Relaxed structures: Fm-3m MgO(100) on F-43m ScPtSb(110)

10 cells of MgO(100) on 3 of ScPtSb(110), with [01-3] along [001]; the film is strained by +1.6% and −4.2% in the plane and +1.0% along its normal. The learned potential PET-MAD placed the film on the substrate, for up to three pairs of terminations. DFT then relaxed up to 6 Å on each side of the interface, with the rest of the substrate held and the rest of the film rigid, and the same atoms of each slab alone.

The interface (90 Mg, 90 O, 30 Pt, 30 Sb and 30 Sc atoms), relaxed in r2SCAN+rVV10:
270
Lattice="0 6.3384 0 -13.4459 0 0 0 0 53.76" pbc="T T F"
Sb -11.202 6.236 6.774
Sb -6.72 6.236 6.774
Sb -2.238 6.236 6.774
Pt -13.444 1.497 7.136
Pt -8.963 1.497 7.136
Pt -4.481 1.497 7.136
Sc -11.202 3.084 7.053
Sc -6.72 3.084 7.053
Sc -2.238 3.084 7.053
Sb -8.964 3.183 9.205
Sb -4.482 3.183 9.205
Sb 0 3.183 9.205
Pt -11.208 4.739 9.202
Pt -6.726 4.739 9.202
Pt -2.244 4.739 9.202
Sc -8.963 6.318 9.186
Sc -4.481 6.318 9.186
Sc 0.001 6.318 9.186
Sb -11.205 0 11.438
Sb -6.723 0 11.438
Sb -2.241 0 11.438
Pt -8.964 1.585 11.438
Pt -4.482 1.585 11.438
Pt 0 1.585 11.438
Sc -11.205 3.169 11.438
Sc -6.723 3.169 11.438
Sc -2.241 3.169 11.438
Sc -8.964 0 13.679
Sc -4.482 0 13.679
Sc 0 0 13.679
Sb -8.964 3.169 13.679
Sb -4.482 3.169 13.679
Sb 0 3.169 13.679
Pt -11.205 4.754 13.679
Pt -6.723 4.754 13.679
Pt -2.241 4.754 13.679
Sb -11.205 0 15.92
Sb -6.723 0 15.92
Sb -2.241 0 15.92
Pt -8.964 1.585 15.92
Pt -4.482 1.585 15.92
Pt 0 1.585 15.92
Sc -11.205 3.169 15.92
Sc -6.723 3.169 15.92
Sc -2.241 3.169 15.92
Sc -8.964 0 18.161
Sc -4.482 0 18.161
Sc 0 0 18.161
Sb -8.964 3.169 18.161
Sb -4.482 3.169 18.161
Sb 0 3.169 18.161
Pt -11.205 4.754 18.161
Pt -6.723 4.754 18.161
Pt -2.241 4.754 18.161
Sb -11.205 0 20.401
Sb -6.723 0 20.401
Sb -2.241 0 20.401
Pt -8.964 1.585 20.401
Pt -4.482 1.585 20.401
Pt 0 1.585 20.401
Sc -11.205 3.169 20.401
Sc -6.723 3.169 20.401
Sc -2.241 3.169 20.401
Sb -8.948 3.158 22.634
Sb -4.482 3.171 22.639
Sb -0.009 3.178 22.623
Pt -11.197 4.747 22.622
Pt -2.249 4.767 22.649
Sc -8.946 6.312 22.629
Sc 0 6.317 22.625
Pt -6.716 4.762 22.651
Sc -4.493 6.333 22.652
Pt -8.936 1.531 24.809
Pt 0 1.539 24.795
Pt -4.503 1.572 24.838
Sc -11.192 3.127 24.833
Sb -11.146 0.029 24.85
Sb -6.724 0.032 24.931
Sb -2.286 0.065 24.889
Sc -6.728 3.173 24.899
Sc -2.237 3.205 24.916
Pt -11.203 4.683 26.878
Sc -13.394 6.294 26.936
Pt -6.713 4.739 27.007
Pt -2.215 4.822 26.997
Sb -8.997 2.973 27.123
Sb -13.434 3.089 27.119
Sb -4.453 3.2 27.091
Sc -4.549 0.15 27.337
Sc -8.952 6.112 27.367
O -4.712 0.498 29.445
O -8.855 5.805 29.474
Mg -5.44 2.534 29.898
Mg -8.125 3.769 29.925
Mg -6.784 6.322 29.922
Mg -9.514 1.348 30.027
Mg -12.202 2.536 30.023
Mg -1.412 3.772 30.017
Mg -10.907 5.058 29.958
O -11.525 0.634 30.059
Mg -2.701 1.251 30.058
O -7.408 1.869 30.08
O -10.166 3.216 30.15
O -6.142 4.44 30.077
O -12.872 4.45 30.14
Mg -4.062 4.976 30.064
O -2.086 5.678 30.098
O -0.758 1.861 30.172
O -3.431 3.1 30.166
Mg -0.085 6.328 30.238
Mg -7.452 1.898 32.129
Mg -6.133 4.409 32.14
O -6.792 6.322 32.136
Mg -11.487 0.634 32.188
O -9.459 1.242 32.152
O -2.806 1.218 32.209
Mg -0.746 1.903 32.224
O -12.166 2.524 32.225
O -5.443 2.487 32.168
Mg -3.438 3.139 32.192
Mg -10.156 3.18 32.17
O -8.142 3.827 32.151
O -1.428 3.788 32.242
Mg -12.84 4.415 32.212
O -10.795 5.093 32.197
O -4.132 5.075 32.172
Mg -2.099 5.674 32.217
Mg -4.791 0.615 32.303
Mg -8.811 5.699 32.273
O -0.073 6.325 32.261
O -11.485 0.628 34.328
O -4.793 0.615 34.338
Mg -9.481 1.267 34.316
Mg -2.757 1.254 34.33
O -7.465 1.889 34.301
O -0.751 1.888 34.336
Mg -12.167 2.523 34.318
Mg -5.459 2.529 34.316
O -10.141 3.164 34.312
O -3.449 3.151 34.321
Mg -8.135 3.786 34.309
Mg -1.416 3.792 34.324
O -12.837 4.426 34.334
O -6.127 4.425 34.304
Mg -4.11 5.047 34.327
Mg -10.832 5.062 34.32
O -8.799 5.699 34.327
O -2.104 5.689 34.334
Mg -6.8 6.326 34.323
Mg -0.067 6.327 34.328
Mg -11.5 0.623 36.44
Mg -4.777 0.623 36.44
O -9.483 1.257 36.44
O -2.761 1.257 36.44
Mg -7.467 1.891 36.44
Mg -0.744 1.891 36.44
O -12.173 2.524 36.44
O -5.45 2.524 36.44
Mg -10.156 3.158 36.44
Mg -3.433 3.158 36.44
O -8.139 3.792 36.44
O -1.416 3.792 36.44
Mg -12.845 4.426 36.44
Mg -6.122 4.426 36.44
O -10.828 5.06 36.44
O -4.105 5.06 36.44
Mg -8.811 5.694 36.44
Mg -2.088 5.694 36.44
O -6.794 6.327 36.44
O -0.071 6.327 36.44
O -11.5 0.623 38.553
O -4.777 0.623 38.553
Mg -9.483 1.257 38.553
Mg -2.761 1.257 38.553
O -7.467 1.891 38.553
O -0.744 1.891 38.553
Mg -12.173 2.524 38.553
Mg -5.45 2.524 38.553
O -10.156 3.158 38.553
O -3.433 3.158 38.553
Mg -8.139 3.792 38.553
Mg -1.416 3.792 38.553
O -12.845 4.426 38.553
O -6.122 4.426 38.553
Mg -10.828 5.06 38.553
Mg -4.105 5.06 38.553
O -8.811 5.694 38.553
O -2.088 5.694 38.553
Mg -6.794 6.327 38.553
Mg -0.071 6.327 38.553
Mg -11.5 0.623 40.666
Mg -4.777 0.623 40.666
O -9.483 1.257 40.666
O -2.761 1.257 40.666
Mg -7.467 1.891 40.666
Mg -0.744 1.891 40.666
O -12.173 2.524 40.666
O -5.45 2.524 40.666
Mg -10.156 3.158 40.666
Mg -3.433 3.158 40.666
O -8.139 3.792 40.666
O -1.416 3.792 40.666
Mg -12.845 4.426 40.666
Mg -6.122 4.426 40.666
O -10.828 5.06 40.666
O -4.105 5.06 40.666
Mg -8.811 5.694 40.666
Mg -2.088 5.694 40.666
O -6.794 6.327 40.666
O -0.071 6.327 40.666
O -11.502 0.623 42.763
O -4.779 0.623 42.763
Mg -9.485 1.256 42.782
Mg -2.762 1.256 42.782
O -7.468 1.89 42.763
O -0.745 1.89 42.763
Mg -12.174 2.524 42.782
Mg -5.451 2.524 42.782
O -10.157 3.158 42.763
O -3.434 3.158 42.763
Mg -8.14 3.791 42.782
Mg -1.417 3.791 42.782
O -12.846 4.426 42.763
O -6.123 4.426 42.763
Mg -10.829 5.059 42.782
Mg -4.106 5.059 42.782
O -8.813 5.693 42.763
O -2.09 5.693 42.763
Mg -6.796 6.327 42.782
Mg -0.073 6.327 42.782
Mg -11.5 0.623 44.89
Mg -4.777 0.623 44.89
O -9.485 1.257 44.872
O -2.762 1.257 44.872
Mg -7.466 1.891 44.89
Mg -0.743 1.891 44.89
O -12.174 2.524 44.872
O -5.451 2.524 44.872
Mg -10.156 3.159 44.89
Mg -3.433 3.159 44.89
O -8.141 3.792 44.872
O -1.418 3.792 44.872
Mg -12.845 4.426 44.89
Mg -6.122 4.426 44.89
O -10.83 5.06 44.872
O -4.107 5.06 44.872
Mg -8.811 5.694 44.89
Mg -2.088 5.694 44.89
O -6.796 6.327 44.872
O -0.073 6.327 44.872
O -11.501 0.623 47.008
O -4.778 0.623 47.008
Mg -9.483 1.257 46.995
Mg -2.76 1.257 46.995
O -7.467 1.891 47.008
O -0.744 1.891 47.008
Mg -12.173 2.525 46.995
Mg -5.45 2.525 46.995
O -10.156 3.159 47.008
O -3.433 3.159 47.008
Mg -8.139 3.792 46.995
Mg -1.416 3.792 46.995
O -12.845 4.426 47.008
O -6.122 4.426 47.008
Mg -10.828 5.06 46.995
Mg -4.105 5.06 46.995
O -8.812 5.694 47.008
O -2.089 5.694 47.008
Mg -6.794 6.328 46.995
Mg -0.071 6.328 46.995

The strained slab of Fm-3m MgO(100) alone (90 Mg and 90 O atoms), relaxed in r2SCAN+rVV10:
180
Lattice="0 6.3384 0 -13.4459 0 0 0 0 30.24" pbc="T T F"
O -11.493 0.632 6.63
O -4.77 0.632 6.63
O -7.459 1.9 6.63
O -0.736 1.9 6.63
O -10.148 3.168 6.63
O -3.425 3.168 6.63
O -12.837 4.436 6.63
O -6.115 4.436 6.63
O -8.804 5.703 6.63
O -2.081 5.703 6.63
Mg -9.476 1.266 6.669
Mg -2.753 1.266 6.669
Mg -12.165 2.534 6.669
Mg -5.442 2.534 6.669
Mg -8.131 3.802 6.669
Mg -1.408 3.802 6.669
Mg -10.821 5.069 6.669
Mg -4.098 5.069 6.669
Mg -6.787 6.337 6.669
Mg -0.064 6.337 6.669
Mg -11.493 0.632 8.767
Mg -4.77 0.632 8.767
O -9.476 1.266 8.774
O -2.753 1.266 8.774
Mg -7.459 1.9 8.767
Mg -0.736 1.9 8.767
O -12.165 2.534 8.774
O -5.442 2.534 8.774
Mg -10.148 3.168 8.767
Mg -3.425 3.168 8.767
O -8.131 3.802 8.774
O -1.408 3.802 8.774
Mg -12.837 4.436 8.767
Mg -6.114 4.436 8.767
O -10.821 5.069 8.774
O -4.098 5.069 8.774
Mg -8.804 5.703 8.767
Mg -2.081 5.703 8.767
O -6.787 6.337 8.774
O -0.064 6.337 8.774
O -11.493 0.632 10.889
O -4.77 0.632 10.889
Mg -9.476 1.266 10.89
Mg -2.753 1.266 10.89
O -7.459 1.9 10.889
O -0.736 1.9 10.889
Mg -12.165 2.534 10.89
Mg -5.442 2.534 10.89
O -10.148 3.168 10.889
O -3.425 3.168 10.889
Mg -8.131 3.802 10.89
Mg -1.408 3.802 10.89
O -12.837 4.436 10.889
O -6.114 4.436 10.889
Mg -10.821 5.069 10.89
Mg -4.098 5.069 10.89
O -8.804 5.703 10.889
O -2.081 5.703 10.889
Mg -6.787 6.337 10.89
Mg -0.064 6.337 10.89
Mg -11.493 0.632 13.007
Mg -4.77 0.632 13.007
O -9.476 1.266 13.007
O -2.753 1.266 13.007
Mg -7.459 1.9 13.007
Mg -0.736 1.9 13.007
O -12.165 2.534 13.007
O -5.442 2.534 13.007
Mg -10.148 3.168 13.007
Mg -3.425 3.168 13.007
O -8.131 3.802 13.007
O -1.408 3.802 13.007
Mg -12.837 4.435 13.007
Mg -6.114 4.435 13.007
O -10.821 5.069 13.007
O -4.098 5.069 13.007
Mg -8.804 5.703 13.007
Mg -2.081 5.703 13.007
O -6.787 6.337 13.007
O -0.064 6.337 13.007
O -11.493 0.632 15.12
O -4.77 0.632 15.12
Mg -9.476 1.266 15.12
Mg -2.753 1.266 15.12
O -7.459 1.9 15.12
O -0.736 1.9 15.12
Mg -12.165 2.534 15.12
Mg -5.442 2.534 15.12
O -10.148 3.168 15.12
O -3.425 3.168 15.12
Mg -8.131 3.802 15.12
Mg -1.408 3.802 15.12
O -12.837 4.435 15.12
O -6.114 4.435 15.12
Mg -10.821 5.069 15.12
Mg -4.098 5.069 15.12
O -8.804 5.703 15.12
O -2.081 5.703 15.12
Mg -6.787 6.337 15.12
Mg -0.064 6.337 15.12
Mg -11.493 0.632 17.233
Mg -4.77 0.632 17.233
O -9.476 1.266 17.233
O -2.753 1.266 17.233
Mg -7.459 1.9 17.233
Mg -0.736 1.9 17.233
O -12.165 2.534 17.233
O -5.442 2.534 17.233
Mg -10.148 3.168 17.233
Mg -3.425 3.168 17.233
O -8.131 3.802 17.233
O -1.408 3.802 17.233
Mg -12.837 4.435 17.233
Mg -6.114 4.435 17.233
O -10.821 5.069 17.233
O -4.098 5.069 17.233
Mg -8.804 5.703 17.233
Mg -2.081 5.703 17.233
O -6.787 6.337 17.233
O -0.064 6.337 17.233
O -11.494 0.632 19.331
O -4.771 0.632 19.331
Mg -9.477 1.266 19.349
Mg -2.754 1.266 19.349
O -7.46 1.9 19.331
O -0.737 1.9 19.331
Mg -12.166 2.533 19.349
Mg -5.443 2.533 19.349
O -10.15 3.167 19.331
O -3.426 3.167 19.331
Mg -8.133 3.801 19.349
Mg -1.41 3.801 19.349
O -12.839 4.435 19.331
O -6.116 4.435 19.331
Mg -10.822 5.069 19.349
Mg -4.099 5.069 19.349
O -8.805 5.703 19.331
O -2.082 5.703 19.331
Mg -6.788 6.336 19.349
Mg -0.065 6.336 19.349
O -9.478 1.266 21.439
O -2.755 1.266 21.439
O -12.167 2.534 21.439
O -5.444 2.534 21.439
O -8.133 3.801 21.439
O -1.41 3.801 21.439
O -10.822 5.069 21.439
O -4.099 5.069 21.439
O -6.788 6.337 21.439
O -0.066 6.337 21.439
Mg -11.493 0.633 21.458
Mg -4.77 0.633 21.458
Mg -7.459 1.9 21.458
Mg -0.736 1.9 21.458
Mg -10.148 3.168 21.458
Mg -3.425 3.168 21.458
Mg -12.837 4.436 21.458
Mg -6.114 4.436 21.458
Mg -8.803 5.703 21.458
Mg -2.08 5.703 21.458
O -11.493 0.633 23.575
O -4.77 0.633 23.575
Mg -9.476 1.267 23.562
Mg -2.753 1.267 23.562
O -7.459 1.901 23.575
O -0.737 1.901 23.575
Mg -12.165 2.534 23.562
Mg -5.442 2.534 23.562
O -10.149 3.168 23.575
O -3.426 3.168 23.575
Mg -8.131 3.802 23.562
Mg -1.408 3.802 23.562
O -12.838 4.436 23.575
O -6.115 4.436 23.575
Mg -10.82 5.07 23.562
Mg -4.097 5.07 23.562
O -8.804 5.704 23.575
O -2.081 5.704 23.575
Mg -6.787 6.337 23.562
Mg -0.064 6.337 23.562
